Relaxed structures from a DFT study of Co on Mo's site in free-standing monolayer 2H-MoS2

They can include metastable forms and reference structures, such as a clean host or a free molecule. Learned potentials proposed many of the starting structures, and made any amorphous part.

A slab (CoMo35S72, charge -1, net moment 4 μB), relaxed in HSE06:
108
Lattice="18.902 0 0 -9.451 16.3696 0 0 0 19" pbc="T T F"
S -1.59 4.587 7.946
S -3.152 7.288 7.949
S -0.001 7.296 7.949
S -4.715 9.995 7.95
S -6.273 12.698 7.946
S -3.133 12.72 7.95
S 3.098 1.789 7.971
S 6.28 1.812 7.954
S 9.442 1.816 7.954
S 12.595 1.819 7.953
S 15.747 1.825 7.953
S -0.018 1.889 7.958
S 4.71 4.532 7.954
S 7.864 4.54 7.954
S 11.018 4.544 7.953
S 1.566 4.582 7.951
S 14.17 4.553 7.953
S 3.15 7.284 7.952
S 6.294 7.268 7.954
S 9.445 7.269 7.953
S 12.598 7.273 7.954
S -1.568 10.008 7.951
S 1.58 10.011 7.951
S 4.727 10.006 7.952
S 7.874 9.998 7.953
S 11.028 9.995 7.953
S 0.009 12.732 7.951
S 3.155 12.735 7.952
S 6.306 12.734 7.954
S 9.454 12.724 7.953
S -7.824 15.408 7.958
S -4.7 15.435 7.951
S -1.568 15.455 7.953
S 1.579 15.46 7.952
S 4.73 15.464 7.953
S 7.9 15.474 7.974
Co 0.075 0.043 9.499
Mo 12.6 -0.001 9.5
Mo 15.748 0.011 9.499
Mo 4.699 2.713 9.5
Mo 7.861 2.721 9.5
Mo 11.017 2.726 9.5
Mo 14.168 2.733 9.5
Mo 1.518 2.777 9.5
Mo 17.29 2.783 9.5
Mo 6.287 5.447 9.5
Mo -3.16 5.48 9.5
Mo -0.008 5.488 9.5
Mo 3.147 5.466 9.5
Mo 9.442 5.451 9.5
Mo 12.594 5.456 9.5
Mo -4.724 8.185 9.5
Mo -1.575 8.196 9.5
Mo 1.575 8.196 9.5
Mo 4.724 8.187 9.5
Mo 7.87 8.178 9.5
Mo 11.023 8.178 9.5
Mo -6.285 10.893 9.5
Mo -3.14 10.908 9.5
Mo 0.006 10.917 9.5
Mo 3.153 10.916 9.5
Mo 6.299 10.912 9.5
Mo 9.451 10.903 9.5
Mo -4.702 13.618 9.5
Mo -1.565 13.635 9.5
Mo 1.58 13.642 9.5
Mo 4.728 13.643 9.499
Mo 7.884 13.633 9.499
Mo 11.055 13.582 9.5
Mo -6.287 16.296 9.5
Mo -3.144 16.362 9.5
Mo 0.002 16.367 9.5
S 3.098 1.789 11.029
S 6.28 1.812 11.047
S 9.442 1.816 11.047
S 12.596 1.819 11.047
S 15.747 1.824 11.046
S -0.019 1.889 11.041
S 4.71 4.532 11.046
S 7.864 4.54 11.046
S 11.018 4.544 11.047
S 1.566 4.582 11.049
S 14.17 4.553 11.047
S 3.15 7.284 11.048
S 6.294 7.269 11.047
S 9.445 7.269 11.047
S 12.598 7.273 11.047
S -1.567 10.008 11.05
S 1.58 10.011 11.049
S 4.727 10.007 11.048
S 7.873 9.998 11.047
S 11.028 9.995 11.047
S 0.009 12.732 11.049
S 3.156 12.735 11.048
S 6.307 12.734 11.045
S 9.454 12.725 11.046
S -7.825 15.409 11.041
S -4.7 15.435 11.049
S -1.568 15.455 11.048
S 1.579 15.46 11.048
S 4.73 15.464 11.045
S 7.901 15.475 11.024
S -1.59 4.587 11.054
S -3.152 7.288 11.051
S -0.001 7.296 11.051
S -4.715 9.995 11.051
S -6.274 12.698 11.054
S -3.133 12.72 11.051

A slab (CoMo35S72, charge -1, net moment 2 μB), relaxed in HSE06:
108
Lattice="18.902 0 0 -9.451 16.3696 0 0 0 19" pbc="T T F"
S 3.176 1.833 7.794
S 6.324 1.821 7.84
S 0.005 1.89 7.773
S -1.589 4.573 7.841
S 1.583 4.598 7.811
S 4.739 4.566 7.84
S -6.286 12.707 7.842
S -7.811 15.428 7.774
S -4.676 15.441 7.812
S 9.469 1.819 7.873
S 12.614 1.808 7.903
S 15.75 1.752 7.935
S 11.035 4.545 7.884
S 14.177 4.53 7.89
S 7.889 4.555 7.866
S -3.157 7.279 7.868
S -0.002 7.295 7.851
S 3.158 7.296 7.855
S 6.31 7.291 7.874
S 9.454 7.284 7.885
S 12.599 7.274 7.882
S -4.726 9.997 7.868
S -1.573 10.005 7.862
S 1.58 10.014 7.87
S 4.729 10.018 7.889
S 7.873 10.02 7.904
S 11.011 10.013 7.891
S -3.134 12.721 7.851
S 0.011 12.73 7.869
S 3.16 12.737 7.903
S 9.393 12.764 7.936
S -1.553 15.456 7.855
S 1.589 15.455 7.887
S 6.311 12.764 7.96
S 4.759 15.453 7.959
S 8.036 15.552 8.179
Co 0.401 0.23 9.143
Mo 1.581 2.766 9.323
Mo -6.264 16.356 9.323
Mo 4.733 2.732 9.367
Mo 7.881 2.729 9.406
Mo 11.03 2.728 9.434
Mo -1.586 2.768 9.391
Mo -3.147 5.464 9.417
Mo 0.005 5.469 9.385
Mo 3.153 5.467 9.386
Mo 6.304 5.46 9.406
Mo 9.455 5.459 9.425
Mo 12.606 5.457 9.431
Mo -4.723 8.186 9.421
Mo -1.575 8.189 9.409
Mo 1.575 8.189 9.406
Mo 4.724 8.186 9.42
Mo 7.878 8.188 9.435
Mo 11.029 8.189 9.432
Mo -6.292 10.912 9.418
Mo -3.147 10.911 9.409
Mo -0.002 10.911 9.416
Mo 3.142 10.908 9.436
Mo -7.847 13.612 9.392
Mo -4.712 13.639 9.386
Mo -1.571 13.638 9.406
Mo 1.567 13.636 9.435
Mo -3.14 16.366 9.386
Mo 0.001 16.367 9.419
Mo 14.181 2.723 9.455
Mo 6.288 10.904 9.459
Mo 9.449 10.92 9.456
Mo 4.703 13.628 9.492
Mo 3.136 16.363 9.457
Mo 7.843 13.628 9.579
Mo 6.272 16.347 9.578
S 0.002 1.712 10.775
S -7.967 15.515 10.776
S 3.134 1.809 10.877
S 6.288 1.818 10.932
S 1.575 4.532 10.92
S 4.718 4.536 10.932
S 0.003 7.272 10.947
S -3.151 12.736 10.948
S -4.738 15.467 10.92
S 9.441 1.819 10.966
S 12.595 1.822 10.996
S 15.782 1.851 11.017
S 7.87 4.544 10.959
S 11.027 4.55 10.977
S -1.551 4.562 10.952
S 14.187 4.558 10.98
S -3.143 7.28 10.965
S 3.144 7.265 10.952
S 6.295 7.266 10.967
S 9.454 7.274 10.977
S 12.608 7.279 10.975
S -4.717 10.008 10.965
S -1.577 10.002 10.96
S 1.561 9.992 10.968
S 4.707 9.983 10.987
S 7.876 9.996 10.997
S 11.042 10.007 10.981
S -6.275 12.745 10.952
S -0.016 12.726 10.968
S 3.111 12.709 11.004
S 9.494 12.743 11.018
S -1.586 15.459 10.952
S 1.549 15.454 10.986
S 6.246 12.68 11.054
S 4.653 15.439 11.053
S 7.678 15.347 11.227

A slab (CoMo35S72, charge -1), relaxed in HSE06:
108
Lattice="18.902 0 0 -9.451 16.3696 0 0 0 19" pbc="T T F"
S 7.653 15.39 7.75
S 15.721 1.879 7.941
S 6.246 12.705 7.929
S 4.638 15.461 7.918
S 6.296 1.819 8.046
S 9.433 1.824 8.011
S 12.566 1.832 7.977
S -1.564 4.517 8.02
S 4.719 4.532 8.045
S 7.866 4.555 8.019
S 11.014 4.567 7.999
S 14.168 4.578 7.994
S 0.002 7.243 8.029
S 3.142 7.249 8.025
S -3.143 7.269 8.01
S 6.297 7.279 8.011
S 9.449 7.295 8.001
S 12.599 7.297 8.001
S -4.712 10.008 8.013
S -1.57 9.988 8.017
S 1.566 9.98 8.009
S 4.713 9.991 7.994
S 7.883 10.027 7.983
S 11.035 10.035 7.996
S -3.131 12.726 8.029
S -0.008 12.716 8.01
S 3.114 12.712 7.972
S -6.256 12.75 8.041
S 9.499 12.804 7.965
S -1.57 15.455 8.026
S 1.544 15.453 7.987
S 3.149 1.796 8.097
S 1.564 4.485 8.053
S -4.685 15.458 8.059
S -0.027 1.562 8.23
S -7.831 15.5 8.171
Mo 15.681 0.045 9.408
Mo 7.827 13.714 9.384
Mo 11.014 2.742 9.542
Mo 14.146 2.741 9.518
Mo 12.591 5.476 9.544
Mo 7.877 8.212 9.543
Mo 11.022 8.213 9.546
Mo 3.144 10.908 9.541
Mo 6.296 10.926 9.52
Mo 9.451 10.964 9.522
Mo 1.57 13.635 9.541
Mo 4.699 13.645 9.483
Mo 3.12 16.367 9.516
Mo 9.456 -0.001 9.559
Mo 1.566 2.706 9.635
Mo 4.74 2.729 9.611
Mo 7.879 2.738 9.573
Mo 17.249 2.704 9.568
Mo -0.002 5.426 9.583
Mo 3.143 5.441 9.587
Mo -3.148 5.454 9.556
Mo 6.301 5.469 9.571
Mo 9.447 5.477 9.552
Mo -4.722 8.186 9.555
Mo -1.574 8.171 9.566
Mo 1.574 8.171 9.568
Mo 4.723 8.186 9.557
Mo -6.289 10.916 9.561
Mo -3.136 10.903 9.569
Mo 0.004 10.899 9.561
Mo -4.677 13.632 9.598
Mo -1.558 13.631 9.574
Mo -7.809 13.672 9.595
Mo -3.111 16.367 9.596
Mo -6.207 16.344 9.663
Co 0.495 0.063 9.821
S 8.023 15.614 10.775
S 6.319 12.799 11.009
S 9.396 12.827 11.034
S 4.738 15.472 11.022
S -0.009 1.751 11.145
S 6.332 1.826 11.142
S 9.464 1.826 11.105
S 12.587 1.817 11.072
S 15.69 1.784 11.057
S -1.598 4.517 11.123
S 1.566 4.542 11.15
S 14.16 4.547 11.084
S 4.736 4.565 11.135
S 7.885 4.568 11.112
S 11.024 4.561 11.092
S -3.155 7.265 11.107
S -0.003 7.259 11.116
S 3.153 7.277 11.116
S 6.309 7.303 11.103
S 9.449 7.304 11.093
S 12.591 7.291 11.094
S -4.72 9.993 11.109
S -1.564 9.987 11.114
S 1.584 9.999 11.105
S 4.733 10.024 11.086
S 11.004 10.04 11.088
S 7.88 10.051 11.074
S -6.264 12.706 11.13
S -3.111 12.707 11.133
S 0.022 12.72 11.108
S 3.164 12.74 11.073
S -1.532 15.451 11.128
S 1.588 15.455 11.092
S 3.177 1.835 11.181
S -7.701 15.396 11.25
S -4.622 15.432 11.178

A slab (CoMo35S72, charge -1, net moment 2 μB), relaxed in HSE06:
108
Lattice="18.902 0 0 -9.451 16.3696 0 0 0 19" pbc="T T F"
S -1.585 4.594 7.943
S -3.153 7.288 7.949
S 0 7.295 7.948
S -4.717 9.998 7.948
S -1.57 10.007 7.949
S 1.576 10.008 7.95
S -6.276 12.705 7.948
S -3.135 12.721 7.948
S 0.004 12.729 7.949
S -7.817 15.411 7.948
S -4.694 15.439 7.947
S 4.702 15.448 7.946
S -1.568 15.455 7.95
S 3.114 1.802 7.966
S 6.29 1.814 7.951
S 9.446 1.817 7.952
S 12.598 1.818 7.953
S 15.76 1.814 7.966
S -0.017 1.893 7.955
S 4.717 4.538 7.953
S 7.869 4.544 7.952
S 11.022 4.546 7.953
S 14.173 4.549 7.953
S 1.571 4.578 7.952
S 3.15 7.283 7.951
S 6.297 7.272 7.952
S 9.447 7.273 7.952
S 12.599 7.274 7.952
S 4.724 10.004 7.951
S 7.874 10.003 7.953
S 11.027 9.999 7.952
S 3.146 12.727 7.951
S 6.297 12.73 7.953
S 9.455 12.734 7.956
S 1.57 15.457 7.951
S 7.865 15.475 7.976
Mo 4.711 2.717 9.499
Mo 7.867 2.724 9.498
Mo 11.021 2.726 9.499
Mo 14.171 2.73 9.5
Mo -1.594 2.803 9.5
Mo 1.546 2.774 9.5
Mo -3.158 5.479 9.5
Mo -0.005 5.488 9.5
Mo 3.15 5.468 9.499
Mo 6.293 5.452 9.499
Mo 9.445 5.454 9.499
Mo 12.598 5.457 9.499
Mo -4.725 8.187 9.499
Mo -1.575 8.195 9.499
Mo 1.576 8.195 9.499
Mo 4.724 8.187 9.499
Mo 7.872 8.182 9.499
Mo 11.024 8.181 9.499
Mo -6.287 10.897 9.499
Mo -3.142 10.908 9.499
Mo 0.003 10.914 9.499
Mo 3.148 10.912 9.5
Mo 6.295 10.91 9.5
Mo 9.452 10.909 9.499
Mo -7.845 13.603 9.499
Mo -4.702 13.622 9.499
Mo -1.567 13.635 9.499
Mo 1.572 13.638 9.5
Mo 4.713 13.636 9.5
Mo 7.872 13.625 9.501
Mo -6.271 16.314 9.499
Mo 6.258 16.344 9.501
Co -9.331 16.363 9.501
Mo -3.138 16.363 9.498
Mo -0.001 16.366 9.499
Mo 3.138 16.365 9.5
S 3.115 1.802 11.032
S 6.29 1.814 11.045
S 9.445 1.817 11.046
S 12.597 1.818 11.047
S 15.76 1.814 11.035
S -0.017 1.894 11.046
S 4.717 4.538 11.045
S 7.869 4.544 11.045
S 11.021 4.546 11.046
S 14.173 4.549 11.047
S 1.571 4.578 11.047
S -3.153 7.289 11.049
S 3.15 7.283 11.048
S 6.297 7.272 11.046
S 9.447 7.273 11.046
S 12.599 7.275 11.046
S -4.717 9.998 11.049
S -1.571 10.007 11.049
S 1.576 10.008 11.049
S 4.724 10.004 11.048
S 7.874 10.002 11.046
S 11.027 9.999 11.046
S -6.276 12.705 11.05
S -3.135 12.721 11.05
S 0.003 12.729 11.049
S 3.145 12.727 11.049
S 6.297 12.729 11.047
S 9.456 12.733 11.044
S -1.568 15.455 11.047
S 1.569 15.457 11.048
S 7.865 15.475 11.026
S -1.585 4.595 11.057
S 0 7.296 11.05
S -7.815 15.411 11.051
S -4.694 15.439 11.05
S 4.701 15.448 11.055

A slab (CoMo35S72, charge -2, net moment 5 μB), relaxed in r2SCAN+rVV10:
108
Lattice="19.0338 0 0 -9.5169 16.4837 0 0 0 19" pbc="T T F"
S 3.16 1.824 7.949
S 6.342 1.826 7.945
S 9.518 1.828 7.945
S 12.694 1.826 7.947
S -1.584 4.595 7.94
S 1.585 4.595 7.939
S 4.754 4.578 7.945
S 7.93 4.577 7.945
S 11.106 4.577 7.946
S 14.282 4.577 7.946
S -3.169 7.331 7.942
S 0.001 7.336 7.942
S 3.17 7.332 7.942
S 6.343 7.327 7.945
S 9.518 7.327 7.945
S 12.692 7.326 7.945
S -4.751 10.072 7.942
S -1.582 10.074 7.941
S 1.584 10.075 7.942
S 4.752 10.072 7.942
S 7.929 10.078 7.946
S 11.106 10.078 7.946
S -6.329 12.813 7.94
S -3.162 12.814 7.942
S 0.001 12.817 7.942
S 3.164 12.815 7.943
S 6.33 12.814 7.941
S -4.744 15.557 7.939
S -1.581 15.561 7.942
S 1.583 15.562 7.943
S 4.746 15.557 7.941
S 0 1.84 7.965
S 15.875 1.822 7.952
S 9.517 12.834 7.95
S -7.922 15.562 7.964
S 7.923 15.564 7.966
Co 0.001 -0.001 9.501
Mo 4.755 2.744 9.498
Mo 7.93 2.743 9.499
Mo 11.105 2.743 9.499
Mo 14.281 2.744 9.5
Mo -1.59 2.779 9.5
Mo 1.592 2.779 9.499
Mo -3.167 5.507 9.499
Mo 0.001 5.511 9.499
Mo 3.169 5.507 9.498
Mo 6.342 5.494 9.498
Mo 9.518 5.494 9.499
Mo 12.693 5.494 9.499
Mo -4.753 8.244 9.499
Mo -1.584 8.248 9.499
Mo 1.585 8.249 9.499
Mo 4.754 8.244 9.499
Mo 7.929 8.243 9.499
Mo 11.106 8.243 9.499
Mo -6.331 10.986 9.499
Mo -3.165 10.986 9.499
Mo 0.001 10.988 9.499
Mo 3.166 10.986 9.499
Mo 6.332 10.986 9.5
Mo 9.517 10.993 9.499
Mo -7.905 13.716 9.499
Mo -4.743 13.727 9.499
Mo -1.58 13.73 9.499
Mo 1.581 13.73 9.5
Mo 4.744 13.727 9.501
Mo 7.908 13.716 9.501
Mo -6.314 16.472 9.498
Mo -3.163 16.473 9.498
Mo 0 16.478 9.499
Mo 3.164 16.473 9.5
Mo 6.315 16.471 9.502
S 0.001 1.841 11.035
S 3.161 1.824 11.047
S 15.875 1.824 11.049
S 9.518 12.834 11.05
S -7.921 15.562 11.034
S 7.924 15.563 11.037
S 6.342 1.827 11.052
S 9.517 1.828 11.053
S 12.693 1.827 11.053
S -1.583 4.596 11.059
S 1.585 4.595 11.058
S 4.754 4.577 11.051
S 7.929 4.577 11.052
S 11.106 4.577 11.052
S 14.281 4.578 11.053
S -3.169 7.332 11.056
S 0.001 7.336 11.056
S 3.17 7.332 11.055
S 6.343 7.326 11.052
S 9.517 7.327 11.052
S 12.692 7.327 11.053
S -4.751 10.072 11.056
S -1.583 10.074 11.056
S 1.584 10.074 11.056
S 4.752 10.072 11.056
S 7.929 10.077 11.052
S 11.106 10.077 11.052
S -6.328 12.813 11.059
S -3.162 12.814 11.056
S 0 12.816 11.057
S 3.163 12.814 11.057
S 6.33 12.813 11.059
S -4.745 15.557 11.058
S -1.582 15.561 11.056
S 1.582 15.561 11.057
S 4.745 15.557 11.061

A slab (CoMo35S72, charge -2, net moment 1 μB), relaxed in r2SCAN+rVV10:
108
Lattice="19.0338 0 0 -9.5169 16.4837 0 0 0 19" pbc="T T F"
S 7.813 15.511 7.749
S 0.011 1.849 7.805
S 12.667 1.83 7.845
S 15.844 1.84 7.8
S -1.582 4.611 7.82
S 1.608 4.586 7.845
S 14.27 4.595 7.848
S 6.316 12.789 7.843
S 4.681 15.536 7.806
S 3.212 1.782 7.928
S 6.349 1.818 7.914
S 9.503 1.83 7.882
S 4.765 4.571 7.9
S 7.929 4.581 7.894
S 11.096 4.589 7.874
S -3.175 7.34 7.866
S 0.003 7.333 7.863
S 3.177 7.326 7.875
S 6.35 7.331 7.89
S 9.519 7.342 7.893
S 12.685 7.345 7.883
S -4.763 10.093 7.899
S -1.594 10.078 7.88
S 1.577 10.067 7.87
S 4.753 10.063 7.874
S 7.948 10.092 7.897
S 11.109 10.101 7.912
S -3.187 12.828 7.916
S -0.02 12.812 7.878
S 3.142 12.799 7.854
S 9.575 12.87 7.94
S -1.603 15.558 7.896
S 1.552 15.556 7.86
S -6.365 12.876 7.975
S -4.794 15.57 7.97
S -8.142 15.721 8.237
Co 18.52 0.193 9.151
Mo -1.571 2.771 9.339
Mo 6.277 16.446 9.325
Mo 11.104 2.747 9.42
Mo 14.272 2.745 9.378
Mo 1.66 2.776 9.412
Mo -3.164 5.494 9.403
Mo 0.003 5.489 9.402
Mo 3.164 5.504 9.433
Mo 6.347 5.503 9.447
Mo 9.519 5.502 9.441
Mo 12.693 5.499 9.421
Mo -4.753 8.244 9.437
Mo -1.584 8.24 9.424
Mo 1.586 8.24 9.426
Mo 4.754 8.244 9.437
Mo 7.931 8.255 9.446
Mo -0.002 10.981 9.433
Mo 3.161 10.981 9.424
Mo 6.329 10.989 9.43
Mo 1.574 13.727 9.421
Mo 4.727 13.725 9.394
Mo 7.887 13.702 9.398
Mo -0.004 16.477 9.436
Mo 3.149 16.473 9.397
Mo 4.775 2.748 9.471
Mo 7.937 2.749 9.451
Mo 11.105 8.253 9.45
Mo -6.332 10.993 9.475
Mo -3.164 10.985 9.454
Mo 9.521 11.009 9.469
Mo -4.739 13.733 9.513
Mo -1.58 13.729 9.454
Mo -3.154 16.471 9.478
Mo 3.212 0.025 9.587
Mo -7.906 13.76 9.6
S 0.028 1.643 10.755
S 7.971 15.612 10.794
S 15.882 1.808 10.89
S -1.573 4.542 10.945
S 4.75 15.563 10.939
S 6.366 1.836 11.022
S 9.534 1.83 10.99
S 12.706 1.825 10.951
S 3.177 1.882 11.048
S 1.57 4.577 10.982
S 4.756 4.6 11.001
S 7.937 4.587 11
S 11.115 4.576 10.98
S 14.29 4.56 10.953
S -3.162 7.308 10.976
S -0.001 7.31 10.97
S 3.164 7.328 10.99
S 6.342 7.337 10.998
S 9.518 7.332 10.999
S 12.698 7.32 10.99
S -4.742 10.058 11.011
S -1.575 10.057 10.994
S 1.584 10.065 10.985
S 4.746 10.077 10.988
S 7.917 10.087 11.001
S 11.102 10.078 11.019
S -3.139 12.801 11.031
S 0.012 12.808 10.993
S 3.164 12.817 10.97
S 6.309 12.833 10.969
S 9.466 12.851 11.034
S -1.56 15.558 11.014
S 1.591 15.561 10.975
S -6.301 12.789 11.077
S -4.696 15.561 11.082
S -7.753 15.49 11.251

A slab (CoMo35S72, charge -2, net moment 3 μB), relaxed in r2SCAN+rVV10:
108
Lattice="19.0338 0 0 -9.5169 16.4837 0 0 0 19" pbc="T T F"
S 6.375 1.835 7.847
S 0.021 1.884 7.788
S 3.212 1.854 7.806
S -1.59 4.595 7.847
S 1.598 4.627 7.818
S 4.776 4.603 7.847
S -6.334 12.81 7.848
S -7.873 15.558 7.785
S -4.71 15.553 7.817
S 9.54 1.83 7.877
S 12.707 1.817 7.903
S 15.871 1.76 7.928
S 7.949 4.589 7.871
S 11.118 4.577 7.888
S 14.285 4.559 7.892
S -3.176 7.327 7.874
S -0.002 7.343 7.858
S 3.177 7.346 7.86
S 6.355 7.345 7.878
S 9.524 7.339 7.888
S 12.691 7.326 7.886
S -4.759 10.07 7.874
S -1.587 10.073 7.867
S 1.583 10.079 7.873
S 4.752 10.083 7.888
S 7.928 10.095 7.903
S 11.091 10.09 7.892
S -3.159 12.809 7.857
S 0.004 12.814 7.873
S 3.165 12.816 7.9
S 6.331 12.835 7.944
S 9.46 12.861 7.926
S 4.764 15.547 7.943
S -1.566 15.561 7.86
S 1.591 15.557 7.888
S 8.007 15.613 8.124
Co 0.36 0.205 9.188
Mo 3.232 0.008 9.344
Mo 1.624 2.794 9.344
Mo 7.944 2.749 9.418
Mo 11.114 2.745 9.444
Mo -1.58 2.779 9.402
Mo 4.777 2.757 9.384
Mo -3.16 5.498 9.429
Mo 0.007 5.507 9.4
Mo 3.174 5.509 9.401
Mo 6.353 5.504 9.418
Mo 9.527 5.5 9.436
Mo 12.701 5.494 9.442
Mo -4.754 8.245 9.434
Mo -1.586 8.245 9.423
Mo 1.583 8.245 9.42
Mo 4.754 8.244 9.432
Mo 7.935 8.252 9.444
Mo 11.109 8.251 9.442
Mo -6.335 10.998 9.429
Mo -3.169 10.987 9.423
Mo -0.008 10.984 9.429
Mo 3.155 10.98 9.446
Mo -7.904 13.726 9.402
Mo -4.744 13.737 9.4
Mo -1.584 13.731 9.42
Mo 1.57 13.725 9.446
Mo -3.158 16.477 9.401
Mo 0 16.478 9.431
Mo 14.29 2.735 9.46
Mo 6.321 10.977 9.464
Mo 9.515 11.007 9.46
Mo 4.72 13.714 9.492
Mo 3.15 16.468 9.464
Mo 7.875 13.72 9.554
Mo 6.301 16.439 9.555
S 0.017 1.714 10.799
S -8.022 15.643 10.799
S 3.178 1.834 10.91
S 1.591 4.568 10.947
S -4.765 15.576 10.947
S 6.343 1.831 10.954
S 9.515 1.83 10.985
S 12.694 1.83 11.01
S 15.907 1.84 11.017
S -1.557 4.582 10.972
S 4.758 4.577 10.954
S 7.932 4.579 10.977
S 11.111 4.581 10.994
S 14.294 4.582 10.996
S -3.163 7.327 10.985
S 0.002 7.322 10.97
S 3.165 7.318 10.975
S 6.343 7.324 10.985
S 9.523 7.331 10.994
S 12.698 7.33 10.994
S -4.753 10.081 10.985
S -1.591 10.07 10.983
S 1.568 10.06 10.99
S 4.735 10.054 11.005
S 7.932 10.076 11.01
S 11.116 10.087 10.996
S -6.328 12.845 10.971
S -3.175 12.824 10.97
S -0.021 12.811 10.99
S 3.127 12.794 11.021
S 9.548 12.853 11.018
S -1.596 15.565 10.975
S 1.557 15.557 11.005
S 6.284 12.77 11.058
S 4.682 15.539 11.059
S 7.728 15.451 11.215

A slab (CoMo35S72, charge -2, net moment 5 μB), relaxed in HSE06:
108
Lattice="18.902 0 0 -9.451 16.3696 0 0 0 19" pbc="T T F"
S -1.575 4.579 7.947
S 1.576 4.578 7.947
S 0 7.294 7.949
S 3.149 7.286 7.95
S -4.719 10.003 7.95
S -1.573 10.008 7.949
S 1.573 10.008 7.949
S 4.72 10.003 7.95
S -3.142 12.726 7.95
S 0 12.729 7.949
S -4.707 15.447 7.947
S 4.705 15.446 7.948
S 3.132 1.808 7.964
S 6.296 1.814 7.953
S 9.452 1.815 7.953
S 12.607 1.813 7.954
S 15.772 1.807 7.966
S -0.001 1.869 7.962
S 4.72 4.545 7.954
S 7.874 4.544 7.953
S 11.029 4.543 7.953
S 14.183 4.544 7.954
S -3.149 7.286 7.95
S 6.298 7.274 7.953
S 9.451 7.273 7.953
S 12.604 7.274 7.953
S 7.873 10.003 7.953
S 11.029 10.002 7.953
S -6.289 12.721 7.95
S 3.142 12.726 7.95
S 6.289 12.721 7.95
S 9.451 12.733 7.955
S -7.852 15.45 7.968
S 7.85 15.449 7.968
S -1.57 15.454 7.95
S 1.57 15.454 7.951
Co 0.001 0.005 9.502
Mo 4.721 2.724 9.499
Mo 7.875 2.724 9.498
Mo 11.028 2.724 9.499
Mo 14.182 2.724 9.5
Mo -1.576 2.782 9.501
Mo 1.58 2.78 9.5
Mo -3.149 5.475 9.499
Mo 0 5.486 9.5
Mo 3.15 5.475 9.499
Mo 6.298 5.455 9.498
Mo 9.451 5.453 9.498
Mo 12.605 5.454 9.499
Mo -4.722 8.188 9.499
Mo -1.574 8.197 9.499
Mo 1.575 8.197 9.499
Mo 4.722 8.188 9.499
Mo 7.874 8.182 9.498
Mo 11.028 8.182 9.498
Mo -6.288 10.906 9.499
Mo -3.144 10.911 9.499
Mo 0 10.915 9.499
Mo 3.144 10.911 9.499
Mo 6.288 10.906 9.499
Mo 9.451 10.909 9.499
Mo -4.71 13.631 9.499
Mo -1.57 13.636 9.499
Mo 1.57 13.636 9.499
Mo 4.709 13.63 9.5
Mo 7.863 13.608 9.5
Mo 11.039 13.61 9.5
Mo -6.268 16.343 9.5
Mo 6.267 16.34 9.501
Mo -3.14 16.36 9.499
Mo 0 16.364 9.499
Mo 3.139 16.359 9.5
S 3.133 1.809 11.036
S 6.297 1.814 11.044
S 9.451 1.816 11.044
S 12.606 1.814 11.045
S 15.771 1.808 11.035
S 0 1.87 11.04
S 4.72 4.545 11.044
S 7.874 4.544 11.044
S 11.029 4.544 11.044
S 14.183 4.545 11.044
S -3.149 7.286 11.048
S 0 7.295 11.049
S 3.15 7.286 11.048
S 6.299 7.274 11.044
S 9.451 7.273 11.044
S 12.604 7.274 11.044
S -4.719 10.003 11.048
S -1.573 10.008 11.049
S 1.573 10.008 11.049
S 4.72 10.002 11.048
S 7.873 10.002 11.044
S 11.029 10.002 11.044
S -6.289 12.721 11.049
S -3.142 12.726 11.049
S 0 12.729 11.049
S 3.141 12.725 11.049
S 6.288 12.72 11.049
S 9.451 12.732 11.044
S -7.851 15.449 11.033
S 7.85 15.448 11.034
S -1.57 15.454 11.048
S 1.57 15.454 11.048
S -1.575 4.58 11.053
S 1.576 4.579 11.052
S -4.705 15.447 11.052
S 4.704 15.445 11.053
